Relaxed surfaces of Pt3Ge2 (Pnma)

Miller indices refer to the conventional cell with roughly a = 12.2 Å, b = 7.5 Å, c = 6.9 Å. A slab's termination, or an adsorbate's site, needn't be the most stable one. Unless it was free, the lattice is the bulk crystal's, which may come from another functional.

A (102) slab with H added as an adsorbate (48 Ge, 1 H and 72 Pt atoms), relaxed in r2SCAN with the first 60 atoms held:
121
Lattice="7.5756 0 0 0 25.5597 0 0 0 24.2356" pbc="T T F"
Ge 0.009 4.072 5.87
Ge 3.778 4.072 5.87
Ge 0.003 16.849 5.871
Ge 3.784 16.849 5.871
Ge 1.894 0.896 6.934
Ge 1.894 7.452 6.898
Ge 1.894 13.675 6.935
Ge 1.894 20.231 6.905
Pt 4.191 1.851 7.153
Pt 7.173 1.851 7.153
Pt 4.191 14.63 7.159
Pt 7.173 14.63 7.159
Pt 4.257 8.268 7.287
Pt 7.107 8.268 7.287
Pt 4.257 21.048 7.29
Pt 7.106 21.048 7.29
Pt 1.894 3.352 7.429
Pt 1.894 16.133 7.423
Pt 5.682 4.114 7.549
Pt 5.682 16.893 7.557
Pt 1.894 9.741 7.686
Pt 5.682 10.488 7.703
Pt 1.894 22.524 7.681
Pt 5.682 23.269 7.706
Pt 0.452 5.627 7.919
Pt 3.336 5.627 7.919
Pt 0.452 18.406 7.921
Pt 3.336 18.406 7.921
Pt 0.469 12 8.058
Pt 3.319 12 8.058
Pt 0.469 24.78 8.056
Pt 3.319 24.78 8.056
Ge 5.682 0.132 8.151
Ge 5.682 6.534 8.249
Ge 5.682 12.909 8.152
Ge 5.682 19.313 8.25
Ge 3.81 3.328 9.221
Ge 7.554 3.328 9.221
Ge 3.846 9.759 9.232
Ge 7.518 9.759 9.232
Ge 3.807 16.108 9.223
Ge 7.557 16.108 9.223
Ge 3.843 22.54 9.232
Ge 7.521 22.54 9.232
Ge 1.894 6.222 10.046
Ge 1.894 19.002 10.047
Ge 1.894 12.623 10.095
Ge 1.894 25.405 10.094
Pt 4.264 0.855 10.304
Pt 7.099 0.855 10.304
Pt 4.252 7.214 10.308
Pt 7.112 7.214 10.308
Pt 4.265 13.632 10.306
Pt 7.099 13.632 10.306
Pt 4.251 19.994 10.309
Pt 7.112 19.994 10.309
Pt 1.894 15.124 10.637
Pt 1.894 21.444 10.794
Pt 5.682 3.182 10.943
Pt 5.682 9.498 11.101
Pt 1.894 2.346 10.649
Pt 1.894 8.661 10.78
Pt 5.682 15.964 10.949
Pt 5.682 22.279 11.103
Pt 0.476 10.988 11.431
Pt 3.312 10.988 11.431
Pt 0.465 17.414 11.428
Pt 3.323 17.414 11.428
Pt 0.475 23.772 11.425
Pt 3.313 23.772 11.425
Pt 0.46 4.624 11.451
Pt 3.328 4.624 11.451
Ge 5.682 12.002 11.644
Ge 5.682 24.783 11.647
Ge 5.682 5.627 11.689
Ge 5.682 18.408 11.691
Ge 0.041 2.085 12.496
Ge 3.747 2.085 12.496
Ge 0.025 8.53 12.513
Ge 3.762 8.53 12.513
Ge 0.056 14.869 12.503
Ge 3.732 14.869 12.503
Ge 0.018 21.303 12.516
Ge 3.769 21.303 12.516
Ge 1.894 5.354 13.47
Ge 1.894 18.097 13.488
Ge 1.894 11.713 13.592
Ge 1.894 24.49 13.569
Pt 4.253 12.63 13.676
Pt 7.111 12.63 13.676
Pt 4.251 25.414 13.678
Pt 7.112 25.414 13.678
Pt 4.239 6.229 13.807
Pt 7.125 6.229 13.807
Pt 4.239 19.006 13.818
Pt 7.124 19.006 13.818
Pt 1.894 1.346 14.031
Pt 5.682 2.126 14.043
Pt 1.894 14.14 14.028
Pt 5.682 14.889 14.051
Pt 1.894 7.751 14.186
Pt 1.894 20.523 14.171
Pt 5.682 8.503 14.299
Pt 5.682 21.28 14.319
Pt 0.467 16.364 14.446
Pt 3.321 16.364 14.446
Pt 0.454 3.623 14.475
Pt 3.334 3.623 14.475
Pt 0.392 10.006 14.593
Pt 3.396 10.006 14.593
Pt 0.397 22.787 14.585
Pt 3.391 22.787 14.585
Ge 5.682 10.967 14.817
Ge 5.682 17.181 14.84
Ge 5.682 23.744 14.803
Ge 5.682 4.424 14.871
H 1.895 2.924 15.299
Ge 3.801 7.788 15.867
Ge 7.563 7.788 15.867
Ge 0.002 20.565 15.865
Ge 3.785 20.565 15.865

A (102) slab with H added as an adsorbate (48 Ge, 1 H and 72 Pt atoms), relaxed in r2SCAN with the first 60 atoms held:
121
Lattice="7.5756 0 0 0 25.5597 0 0 0 24.2356" pbc="T T F"
Ge 0.009 4.072 5.87
Ge 3.778 4.072 5.87
Ge 0.003 16.849 5.871
Ge 3.784 16.849 5.871
Ge 1.894 0.896 6.934
Ge 1.894 7.452 6.898
Ge 1.894 13.675 6.935
Ge 1.894 20.231 6.905
Pt 4.191 1.851 7.153
Pt 7.173 1.851 7.153
Pt 4.191 14.63 7.159
Pt 7.173 14.63 7.159
Pt 4.257 8.268 7.287
Pt 7.107 8.268 7.287
Pt 4.257 21.048 7.29
Pt 7.106 21.048 7.29
Pt 1.894 3.352 7.429
Pt 1.894 16.133 7.423
Pt 5.682 4.114 7.549
Pt 5.682 16.893 7.557
Pt 1.894 9.741 7.686
Pt 5.682 10.488 7.703
Pt 1.894 22.524 7.681
Pt 5.682 23.269 7.706
Pt 0.452 5.627 7.919
Pt 3.336 5.627 7.919
Pt 0.452 18.406 7.921
Pt 3.336 18.406 7.921
Pt 0.469 12 8.058
Pt 3.319 12 8.058
Pt 0.469 24.78 8.056
Pt 3.319 24.78 8.056
Ge 5.682 0.132 8.151
Ge 5.682 6.534 8.249
Ge 5.682 12.909 8.152
Ge 5.682 19.313 8.25
Ge 3.81 3.328 9.221
Ge 7.554 3.328 9.221
Ge 3.846 9.759 9.232
Ge 7.518 9.759 9.232
Ge 3.807 16.108 9.223
Ge 7.557 16.108 9.223
Ge 3.843 22.54 9.232
Ge 7.521 22.54 9.232
Ge 1.894 6.222 10.046
Ge 1.894 19.002 10.047
Ge 1.894 12.623 10.095
Ge 1.894 25.405 10.094
Pt 4.264 0.855 10.304
Pt 7.099 0.855 10.304
Pt 4.252 7.214 10.308
Pt 7.112 7.214 10.308
Pt 4.265 13.632 10.306
Pt 7.099 13.632 10.306
Pt 4.251 19.994 10.309
Pt 7.112 19.994 10.309
Pt 1.894 15.124 10.637
Pt 1.894 21.444 10.794
Pt 5.682 3.182 10.943
Pt 5.682 9.498 11.101
Pt 1.891 2.343 10.673
Pt 1.894 8.661 10.779
Pt 5.682 15.964 10.948
Pt 5.682 22.279 11.103
Pt 0.463 4.638 11.43
Pt 0.476 10.988 11.431
Pt 3.311 10.987 11.431
Pt 0.466 17.414 11.428
Pt 3.324 17.415 11.428
Pt 0.476 23.77 11.427
Pt 3.312 23.771 11.424
Pt 3.327 4.618 11.462
Ge 5.68 12.001 11.644
Ge 5.681 24.782 11.643
Ge 5.679 5.627 11.685
Ge 5.683 18.407 11.691
Ge 0.026 2.102 12.498
Ge 3.748 2.079 12.503
Ge 0.026 8.535 12.51
Ge 3.762 8.522 12.513
Ge 0.055 14.869 12.503
Ge 3.733 14.868 12.503
Ge 0.022 21.301 12.516
Ge 3.772 21.302 12.517
Ge 1.883 5.345 13.487
Ge 1.898 18.098 13.489
Ge 1.891 11.714 13.59
Ge 1.904 24.485 13.58
Pt 4.251 12.632 13.676
Pt 7.108 12.631 13.674
Pt 4.254 25.402 13.676
Pt 7.135 25.421 13.666
Pt 4.238 6.211 13.811
Pt 7.127 6.244 13.797
Pt 4.244 19.006 13.818
Pt 7.131 19.007 13.814
Pt 1.894 14.14 14.028
Pt 1.883 1.36 14.087
Pt 5.682 2.108 14.06
Pt 5.682 14.89 14.052
Pt 1.895 7.751 14.181
Pt 1.901 20.523 14.179
Pt 5.673 8.502 14.294
Pt 5.69 21.28 14.319
Pt 0.447 3.613 14.437
Pt 0.468 16.364 14.444
Pt 3.323 16.363 14.444
Pt 3.346 3.637 14.485
Pt 0.387 10.005 14.591
Pt 3.39 10.008 14.589
Pt 0.403 22.786 14.587
Pt 3.402 22.782 14.59
Ge 5.678 10.967 14.817
Ge 5.685 17.183 14.839
Ge 5.697 23.746 14.795
Ge 5.706 4.42 14.854
H 2.672 2.348 15.358
Ge 3.797 7.786 15.863
Ge 7.561 7.791 15.864
Ge 0.006 20.559 15.866
Ge 3.797 20.559 15.867

A (102) slab with H added as an adsorbate (48 Ge, 1 H and 72 Pt atoms), relaxed in r2SCAN with the first 60 atoms held:
121
Lattice="7.5756 0 0 0 25.5597 0 0 0 24.2356" pbc="T T F"
Ge 0.009 4.072 5.87
Ge 3.778 4.072 5.87
Ge 0.003 16.849 5.871
Ge 3.784 16.849 5.871
Ge 1.894 0.896 6.934
Ge 1.894 7.452 6.898
Ge 1.894 13.675 6.935
Ge 1.894 20.231 6.905
Pt 4.191 1.851 7.153
Pt 7.173 1.851 7.153
Pt 4.191 14.63 7.159
Pt 7.173 14.63 7.159
Pt 4.257 8.268 7.287
Pt 7.107 8.268 7.287
Pt 4.257 21.048 7.29
Pt 7.106 21.048 7.29
Pt 1.894 3.352 7.429
Pt 1.894 16.133 7.423
Pt 5.682 4.114 7.549
Pt 5.682 16.893 7.557
Pt 1.894 9.741 7.686
Pt 5.682 10.488 7.703
Pt 1.894 22.524 7.681
Pt 5.682 23.269 7.706
Pt 0.452 5.627 7.919
Pt 3.336 5.627 7.919
Pt 0.452 18.406 7.921
Pt 3.336 18.406 7.921
Pt 0.469 12 8.058
Pt 3.319 12 8.058
Pt 0.469 24.78 8.056
Pt 3.319 24.78 8.056
Ge 5.682 0.132 8.151
Ge 5.682 6.534 8.249
Ge 5.682 12.909 8.152
Ge 5.682 19.313 8.25
Ge 3.81 3.328 9.221
Ge 7.554 3.328 9.221
Ge 3.846 9.759 9.232
Ge 7.518 9.759 9.232
Ge 3.807 16.108 9.223
Ge 7.557 16.108 9.223
Ge 3.843 22.54 9.232
Ge 7.521 22.54 9.232
Ge 1.894 6.222 10.046
Ge 1.894 19.002 10.047
Ge 1.894 12.623 10.095
Ge 1.894 25.405 10.094
Pt 4.264 0.855 10.304
Pt 7.099 0.855 10.304
Pt 4.252 7.214 10.308
Pt 7.112 7.214 10.308
Pt 4.265 13.632 10.306
Pt 7.099 13.632 10.306
Pt 4.251 19.994 10.309
Pt 7.112 19.994 10.309
Pt 1.894 15.124 10.637
Pt 1.894 21.444 10.794
Pt 5.682 3.182 10.943
Pt 5.682 9.498 11.101
Pt 1.896 2.348 10.629
Pt 1.89 8.666 10.758
Pt 5.681 15.963 10.946
Pt 5.681 22.282 11.1
Pt 0.464 4.626 11.421
Pt 3.326 4.634 11.44
Pt 0.479 10.99 11.425
Pt 3.315 10.982 11.441
Pt 0.463 17.416 11.425
Pt 3.323 17.415 11.427
Pt 0.475 23.771 11.426
Pt 3.31 23.773 11.427
Ge 5.685 12.002 11.643
Ge 5.68 24.784 11.64
Ge 5.687 5.624 11.692
Ge 5.681 18.407 11.689
Ge 0.052 2.098 12.5
Ge 3.726 2.099 12.504
Ge 0.045 8.52 12.518
Ge 3.738 8.544 12.495
Ge 0.056 14.869 12.5
Ge 3.736 14.863 12.501
Ge 0.015 21.302 12.514
Ge 3.772 21.302 12.513
Ge 1.88 5.303 13.494
Ge 1.892 18.097 13.483
Ge 1.899 11.708 13.606
Ge 1.89 24.491 13.58
Pt 4.257 12.621 13.677
Pt 7.119 12.64 13.665
Pt 4.249 25.414 13.673
Pt 7.104 25.412 13.671
Pt 4.215 6.212 13.772
Pt 7.122 6.209 13.808
Pt 4.237 19.005 13.813
Pt 7.124 19.005 13.815
Pt 1.886 1.354 14.029
Pt 1.9 14.138 14.024
Pt 5.68 14.887 14.05
Pt 5.677 2.111 14.054
Pt 1.87 7.733 14.224
Pt 1.892 20.521 14.166
Pt 5.696 8.52 14.269
Pt 5.679 21.275 14.326
Pt 0.467 16.361 14.439
Pt 3.32 16.365 14.438
Pt 0.459 3.573 14.458
Pt 3.312 3.57 14.464
Pt 0.394 10.018 14.603
Pt 0.392 22.783 14.581
Pt 3.388 22.783 14.578
Pt 3.41 10.034 14.651
Ge 5.673 4.408 14.834
Ge 5.699 10.986 14.843
Ge 5.681 17.181 14.837
Ge 5.677 23.742 14.801
Ge 3.825 7.793 15.692
Ge 7.543 7.78 15.872
Ge 0.004 20.56 15.862
Ge 3.782 20.559 15.862
H 3.95 7.403 17.166

A (102) slab with O added as an adsorbate (48 Ge, 1 O and 72 Pt atoms), relaxed in r2SCAN with the first 60 atoms held:
121
Lattice="7.5756 0 0 0 25.5597 0 0 0 24.2356" pbc="T T F"
Ge 0.009 4.072 5.87
Ge 3.778 4.072 5.87
Ge 0.003 16.849 5.871
Ge 3.784 16.849 5.871
Ge 1.894 0.896 6.934
Ge 1.894 7.452 6.898
Ge 1.894 13.675 6.935
Ge 1.894 20.231 6.905
Pt 4.191 1.851 7.153
Pt 7.173 1.851 7.153
Pt 4.191 14.63 7.159
Pt 7.173 14.63 7.159
Pt 4.257 8.268 7.287
Pt 7.107 8.268 7.287
Pt 4.257 21.048 7.29
Pt 7.106 21.048 7.29
Pt 1.894 3.352 7.429
Pt 1.894 16.133 7.423
Pt 5.682 4.114 7.549
Pt 5.682 16.893 7.557
Pt 1.894 9.741 7.686
Pt 5.682 10.488 7.703
Pt 1.894 22.524 7.681
Pt 5.682 23.269 7.706
Pt 0.452 5.627 7.919
Pt 3.336 5.627 7.919
Pt 0.452 18.406 7.921
Pt 3.336 18.406 7.921
Pt 0.469 12 8.058
Pt 3.319 12 8.058
Pt 0.469 24.78 8.056
Pt 3.319 24.78 8.056
Ge 5.682 0.132 8.151
Ge 5.682 6.534 8.249
Ge 5.682 12.909 8.152
Ge 5.682 19.313 8.25
Ge 3.81 3.328 9.221
Ge 7.554 3.328 9.221
Ge 3.846 9.759 9.232
Ge 7.518 9.759 9.232
Ge 3.807 16.108 9.223
Ge 7.557 16.108 9.223
Ge 3.843 22.54 9.232
Ge 7.521 22.54 9.232
Ge 1.894 6.222 10.046
Ge 1.894 19.002 10.047
Ge 1.894 12.623 10.095
Ge 1.894 25.405 10.094
Pt 4.264 0.855 10.304
Pt 7.099 0.855 10.304
Pt 4.252 7.214 10.308
Pt 7.112 7.214 10.308
Pt 4.265 13.632 10.306
Pt 7.099 13.632 10.306
Pt 4.251 19.994 10.309
Pt 7.112 19.994 10.309
Pt 1.894 15.124 10.637
Pt 1.894 21.444 10.794
Pt 5.682 3.182 10.943
Pt 5.682 9.498 11.101
Pt 1.893 2.344 10.632
Pt 1.896 8.667 10.758
Pt 5.682 15.961 10.95
Pt 5.682 22.282 11.103
Pt 0.465 4.631 11.424
Pt 3.321 4.629 11.423
Pt 0.475 10.986 11.436
Pt 3.312 10.986 11.431
Pt 0.465 17.413 11.424
Pt 3.324 17.415 11.424
Pt 0.478 23.773 11.428
Pt 3.312 23.771 11.426
Ge 5.683 12.003 11.647
Ge 5.682 24.785 11.641
Ge 5.674 5.621 11.689
Ge 5.683 18.403 11.688
Ge 0.054 2.097 12.505
Ge 3.734 2.096 12.503
Ge 0.035 8.536 12.494
Ge 3.753 8.501 12.521
Ge 0.06 14.85 12.504
Ge 3.732 14.862 12.5
Ge 0.015 21.298 12.515
Ge 3.774 21.297 12.516
Ge 1.886 5.297 13.494
Ge 1.896 18.088 13.484
Ge 1.9 11.705 13.599
Ge 1.894 24.485 13.582
Pt 4.26 12.627 13.674
Pt 7.11 12.607 13.701
Pt 4.256 25.409 13.675
Pt 7.105 25.408 13.676
Pt 4.222 6.211 13.821
Pt 7.113 6.215 13.762
Pt 4.24 18.996 13.814
Pt 7.128 18.997 13.81
Pt 1.893 1.349 14.022
Pt 1.896 14.127 14.029
Pt 5.688 14.88 14.045
Pt 5.681 2.108 14.06
Pt 1.892 7.722 14.204
Pt 1.895 20.515 14.165
Pt 5.679 8.496 14.3
Pt 5.683 21.266 14.331
Pt 0.473 16.351 14.441
Pt 3.324 16.351 14.439
Pt 0.466 3.567 14.462
Pt 3.319 3.568 14.455
Pt 0.412 10.002 14.608
Pt 3.396 9.994 14.578
Pt 0.397 22.776 14.58
Pt 3.392 22.776 14.581
Ge 5.685 4.409 14.838
Ge 5.68 10.952 14.834
Ge 5.686 17.173 14.836
Ge 5.682 23.732 14.803
Ge 7.552 7.776 15.818
Ge 3.792 7.773 15.871
Ge 0.006 20.55 15.862
Ge 3.782 20.552 15.862
O 7.436 7.325 17.393

A (102) slab (48 Ge and 72 Pt atoms), relaxed in r2SCAN with the first 60 atoms held:
120
Lattice="7.5756 0 0 0 25.5597 0 0 0 24.2356" pbc="T T F"
Ge 0.009 4.072 5.87
Ge 3.778 4.072 5.87
Ge 0.003 16.849 5.871
Ge 3.784 16.849 5.871
Ge 1.894 0.896 6.934
Ge 1.894 7.452 6.898
Ge 1.894 13.675 6.935
Ge 1.894 20.231 6.905
Pt 4.191 1.851 7.153
Pt 7.173 1.851 7.153
Pt 4.191 14.63 7.159
Pt 7.173 14.63 7.159
Pt 4.257 8.268 7.287
Pt 7.107 8.268 7.287
Pt 4.257 21.048 7.29
Pt 7.106 21.048 7.29
Pt 1.894 3.352 7.429
Pt 1.894 16.133 7.423
Pt 5.682 4.114 7.549
Pt 5.682 16.893 7.557
Pt 1.894 9.741 7.686
Pt 5.682 10.488 7.703
Pt 1.894 22.524 7.681
Pt 5.682 23.269 7.706
Pt 0.452 5.627 7.919
Pt 3.336 5.627 7.919
Pt 0.452 18.406 7.921
Pt 3.336 18.406 7.921
Pt 0.469 12 8.058
Pt 3.319 12 8.058
Pt 0.469 24.78 8.056
Pt 3.319 24.78 8.056
Ge 5.682 0.132 8.151
Ge 5.682 6.534 8.249
Ge 5.682 12.909 8.152
Ge 5.682 19.313 8.25
Ge 3.81 3.328 9.221
Ge 7.554 3.328 9.221
Ge 3.846 9.759 9.232
Ge 7.518 9.759 9.232
Ge 3.807 16.108 9.223
Ge 7.557 16.108 9.223
Ge 3.843 22.54 9.232
Ge 7.521 22.54 9.232
Ge 1.894 6.222 10.046
Ge 1.894 19.002 10.047
Ge 1.894 12.623 10.095
Ge 1.894 25.405 10.094
Pt 4.264 0.855 10.304
Pt 7.099 0.855 10.304
Pt 4.252 7.214 10.308
Pt 7.112 7.214 10.308
Pt 4.265 13.632 10.306
Pt 7.099 13.632 10.306
Pt 4.251 19.994 10.309
Pt 7.112 19.994 10.309
Pt 1.894 15.124 10.637
Pt 1.894 21.444 10.794
Pt 5.682 3.182 10.943
Pt 5.682 9.498 11.101
Pt 1.894 2.346 10.632
Pt 1.894 8.659 10.793
Pt 5.682 15.962 10.949
Pt 5.682 22.281 11.102
Pt 0.465 4.633 11.426
Pt 3.324 4.632 11.426
Pt 0.477 10.986 11.429
Pt 3.309 10.987 11.428
Pt 0.465 17.413 11.426
Pt 3.323 17.413 11.425
Pt 0.477 23.77 11.428
Pt 3.311 23.77 11.428
Ge 5.681 11.999 11.643
Ge 5.682 24.783 11.643
Ge 5.681 5.624 11.69
Ge 5.682 18.405 11.689
Ge 0.059 2.084 12.502
Ge 3.728 2.085 12.502
Ge 0.021 8.516 12.515
Ge 3.767 8.514 12.518
Ge 0.06 14.861 12.503
Ge 3.73 14.86 12.503
Ge 0.015 21.299 12.516
Ge 3.773 21.299 12.516
Ge 1.894 5.307 13.489
Ge 1.895 18.086 13.487
Ge 1.895 11.702 13.587
Ge 1.894 24.482 13.588
Pt 4.256 12.621 13.679
Pt 7.11 12.621 13.677
Pt 4.255 25.404 13.678
Pt 7.108 25.404 13.679
Pt 4.238 6.215 13.817
Pt 7.128 6.218 13.813
Pt 4.239 18.995 13.817
Pt 7.126 18.996 13.817
Pt 1.894 1.348 14.03
Pt 5.682 2.105 14.047
Pt 1.895 14.128 14.03
Pt 5.683 14.882 14.046
Pt 1.895 7.733 14.183
Pt 1.894 20.513 14.162
Pt 5.682 8.49 14.316
Pt 5.682 21.265 14.33
Pt 0.469 3.572 14.448
Pt 3.319 3.573 14.448
Pt 0.469 16.353 14.447
Pt 3.321 16.352 14.446
Pt 0.397 9.991 14.587
Pt 3.391 9.993 14.589
Pt 0.396 22.773 14.588
Pt 3.392 22.773 14.588
Ge 5.683 4.396 14.834
Ge 5.683 10.951 14.811
Ge 5.683 17.173 14.838
Ge 5.682 23.729 14.806
Ge 3.794 7.767 15.866
Ge 7.571 7.765 15.867
Ge 0.008 20.547 15.864
Ge 3.781 20.547 15.864

A (001) slab with H added as an adsorbate (32 Ge, 1 H and 48 Pt atoms), relaxed in r2SCAN with the first 40 atoms held:
81
Lattice="7.5756 0 0 0 12.3036 0 0 0 29.7815" pbc="T T F"
Ge 0.001 3.079 5.932
Ge 3.787 3.079 5.932
Pt 1.894 2.715 7.528
Pt 5.682 3.439 7.531
Pt 4.179 1.156 7.697
Pt 7.185 1.156 7.697
Pt 0.389 5 7.699
Pt 3.399 5 7.699
Ge 1.894 0.168 7.763
Ge 5.682 5.987 7.766
Ge 1.894 6.368 9.17
Ge 5.682 12.089 9.169
Ge 0.002 3.077 9.332
Ge 3.785 3.077 9.332
Pt 4.25 7.284 9.334
Pt 7.113 7.284 9.334
Pt 0.463 11.174 9.331
Pt 3.325 11.174 9.331
Pt 1.894 8.845 9.426
Pt 5.682 9.612 9.419
Ge 1.894 0.083 11.044
Pt 4.261 1.108 11.048
Pt 7.102 1.108 11.048
Pt 1.894 2.633 10.988
Pt 5.682 3.516 10.979
Pt 0.473 5.044 11.047
Pt 3.315 5.044 11.047
Ge 5.682 6.068 11.044
Ge 3.791 9.231 10.981
Ge 7.572 9.231 10.981
Ge 3.79 3.077 12.751
Ge 7.573 3.077 12.751
Ge 1.894 6.243 12.779
Pt 4.242 7.273 12.755
Pt 7.121 7.273 12.755
Pt 1.894 8.795 12.843
Pt 5.682 9.658 12.843
Pt 0.455 11.18 12.756
Pt 3.333 11.18 12.756
Ge 5.682 12.211 12.778
Pt 1.889 2.635 14.429
Ge 1.9 0.075 14.514
Pt 4.239 1.116 14.545
Pt 7.125 1.103 14.52
Pt 5.686 3.493 14.498
Pt 0.457 5.024 14.505
Pt 3.338 5.024 14.505
Ge 5.687 6.051 14.496
Ge 7.574 9.222 14.525
Ge 3.781 9.253 14.533
Ge 1.893 6.23 16.221
Pt 4.257 7.247 16.217
Pt 7.11 7.257 16.224
Pt 0.466 11.176 16.229
Ge 5.691 12.201 16.24
Ge 0.001 3.008 16.3
Ge 3.753 3.07 16.28
Pt 1.904 8.788 16.292
Pt 5.675 9.652 16.291
Pt 3.318 11.221 16.3
Pt 1.873 2.674 17.864
Pt 5.674 3.465 17.923
Pt 0.43 4.993 17.895
Pt 3.308 5.007 17.928
Ge 7.574 9.211 17.946
Pt 4.203 1.11 17.996
Pt 7.101 1.084 17.97
Ge 3.788 9.194 17.952
Ge 1.865 0.178 18.144
Ge 5.661 5.954 18.087
H 4.706 2.456 18.957
Ge 1.865 6.268 19.504
Ge 5.677 12.072 19.545
Pt 4.145 7.262 19.587
Pt 7.18 7.262 19.572
Pt 0.377 11.108 19.611
Pt 3.393 11.103 19.606
Pt 1.876 8.827 19.752
Pt 5.671 9.53 19.759
Ge 3.77 9.185 21.353
Ge 7.563 9.16 21.356

A (001) slab with H added as an adsorbate (32 Ge, 1 H and 48 Pt atoms), relaxed in r2SCAN with the first 40 atoms held:
81
Lattice="7.5756 0 0 0 12.3036 0 0 0 29.7815" pbc="T T F"
Ge 0.001 3.079 5.932
Ge 3.787 3.079 5.932
Pt 1.894 2.715 7.528
Pt 5.682 3.439 7.531
Pt 4.179 1.156 7.697
Pt 7.185 1.156 7.697
Pt 0.389 5 7.699
Pt 3.399 5 7.699
Ge 1.894 0.168 7.763
Ge 5.682 5.987 7.766
Ge 1.894 6.368 9.17
Ge 5.682 12.089 9.169
Ge 0.002 3.077 9.332
Ge 3.785 3.077 9.332
Pt 4.25 7.284 9.334
Pt 7.113 7.284 9.334
Pt 0.463 11.174 9.331
Pt 3.325 11.174 9.331
Pt 1.894 8.845 9.426
Pt 5.682 9.612 9.419
Ge 1.894 0.083 11.044
Pt 4.261 1.108 11.048
Pt 7.102 1.108 11.048
Pt 1.894 2.633 10.988
Pt 5.682 3.516 10.979
Pt 0.473 5.044 11.047
Pt 3.315 5.044 11.047
Ge 5.682 6.068 11.044
Ge 3.791 9.231 10.981
Ge 7.572 9.231 10.981
Ge 3.79 3.077 12.751
Ge 7.573 3.077 12.751
Ge 1.894 6.243 12.779
Pt 4.242 7.273 12.755
Pt 7.121 7.273 12.755
Pt 1.894 8.795 12.843
Pt 5.682 9.658 12.843
Pt 0.455 11.18 12.756
Pt 3.333 11.18 12.756
Ge 5.682 12.211 12.778
Pt 1.893 2.644 14.438
Pt 5.682 3.509 14.44
Ge 1.898 0.09 14.507
Pt 4.241 1.122 14.523
Pt 7.12 1.119 14.516
Pt 0.455 5.034 14.519
Pt 3.335 5.031 14.525
Ge 5.677 6.064 14.507
Ge 0.004 9.226 14.532
Ge 3.784 9.225 14.537
Ge 1.89 6.232 16.24
Pt 7.104 7.263 16.226
Pt 0.471 11.192 16.225
Pt 3.317 11.197 16.246
Ge 5.686 12.225 16.236
Ge 0.002 3.075 16.293
Ge 3.785 3.075 16.294
Pt 4.259 7.258 16.252
Pt 1.893 8.787 16.316
Pt 5.682 9.67 16.302
Pt 4.258 1.131 17.949
Pt 7.121 1.147 17.929
Pt 1.901 2.692 17.859
Pt 5.674 3.457 17.853
Pt 0.453 5.003 17.932
Ge 3.793 9.232 17.937
Ge 7.566 9.229 17.95
Pt 3.316 5.018 17.953
Ge 1.901 0.22 18.131
Ge 5.674 5.926 18.13
Ge 1.871 6.271 19.556
Pt 4.147 7.265 19.597
Pt 7.187 7.282 19.566
Pt 0.382 11.173 19.566
Pt 3.43 11.195 19.604
Ge 5.703 12.183 19.555
Pt 1.875 8.858 19.693
Pt 5.7 9.593 19.724
Ge 3.777 9.229 21.157
Ge 0.01 9.231 21.326
H 3.751 9.211 22.686

A (001) slab with H added as an adsorbate (32 Ge, 1 H and 48 Pt atoms), relaxed in r2SCAN with the first 40 atoms held:
81
Lattice="7.5756 0 0 0 12.3036 0 0 0 29.7815" pbc="T T F"
Ge 0.001 3.079 5.932
Ge 3.787 3.079 5.932
Pt 1.894 2.715 7.528
Pt 5.682 3.439 7.531
Pt 4.179 1.156 7.697
Pt 7.185 1.156 7.697
Pt 0.389 5 7.699
Pt 3.399 5 7.699
Ge 1.894 0.168 7.763
Ge 5.682 5.987 7.766
Ge 1.894 6.368 9.17
Ge 5.682 12.089 9.169
Ge 0.002 3.077 9.332
Ge 3.785 3.077 9.332
Pt 4.25 7.284 9.334
Pt 7.113 7.284 9.334
Pt 0.463 11.174 9.331
Pt 3.325 11.174 9.331
Pt 1.894 8.845 9.426
Pt 5.682 9.612 9.419
Ge 1.894 0.083 11.044
Pt 4.261 1.108 11.048
Pt 7.102 1.108 11.048
Pt 1.894 2.633 10.988
Pt 5.682 3.516 10.979
Pt 0.473 5.044 11.047
Pt 3.315 5.044 11.047
Ge 5.682 6.068 11.044
Ge 3.791 9.231 10.981
Ge 7.572 9.231 10.981
Ge 3.79 3.077 12.751
Ge 7.573 3.077 12.751
Ge 1.894 6.243 12.779
Pt 4.242 7.273 12.755
Pt 7.121 7.273 12.755
Pt 1.894 8.795 12.843
Pt 5.682 9.658 12.843
Pt 0.455 11.18 12.756
Pt 3.333 11.18 12.756
Ge 5.682 12.211 12.778
Pt 1.894 2.648 14.448
Pt 5.682 3.513 14.441
Ge 1.894 0.091 14.505
Pt 4.239 1.124 14.515
Pt 7.124 1.124 14.516
Pt 0.454 5.036 14.536
Pt 3.333 5.036 14.536
Ge 5.681 6.07 14.508
Ge 0.031 9.211 14.528
Ge 3.756 9.211 14.529
Pt 5.681 9.669 16.211
Pt 0.469 11.186 16.228
Pt 3.317 11.186 16.229
Ge 5.681 12.223 16.225
Ge 0.008 3.059 16.295
Ge 3.778 3.059 16.296
Ge 1.893 6.228 16.265
Pt 4.256 7.251 16.28
Pt 7.107 7.251 16.281
Pt 1.893 8.785 16.302
Pt 4.253 1.115 17.942
Pt 7.108 1.115 17.942
Pt 1.893 2.665 17.868
Pt 5.681 3.436 17.853
Pt 0.461 4.992 17.955
Pt 3.325 4.992 17.955
Ge 5.681 5.907 18.009
Ge 3.879 9.256 17.955
Ge 7.483 9.257 17.955
Ge 1.892 0.184 18.101
Pt 1.892 8.699 19.406
Ge 1.893 6.177 19.629
Pt 0.393 11.14 19.583
Pt 3.392 11.139 19.581
Ge 5.68 12.137 19.562
Pt 4.216 7.221 19.685
Pt 7.146 7.219 19.687
Pt 5.681 9.588 19.828
H 5.682 6.767 20.554
Ge 0.188 9.239 21.268
Ge 3.598 9.239 21.269
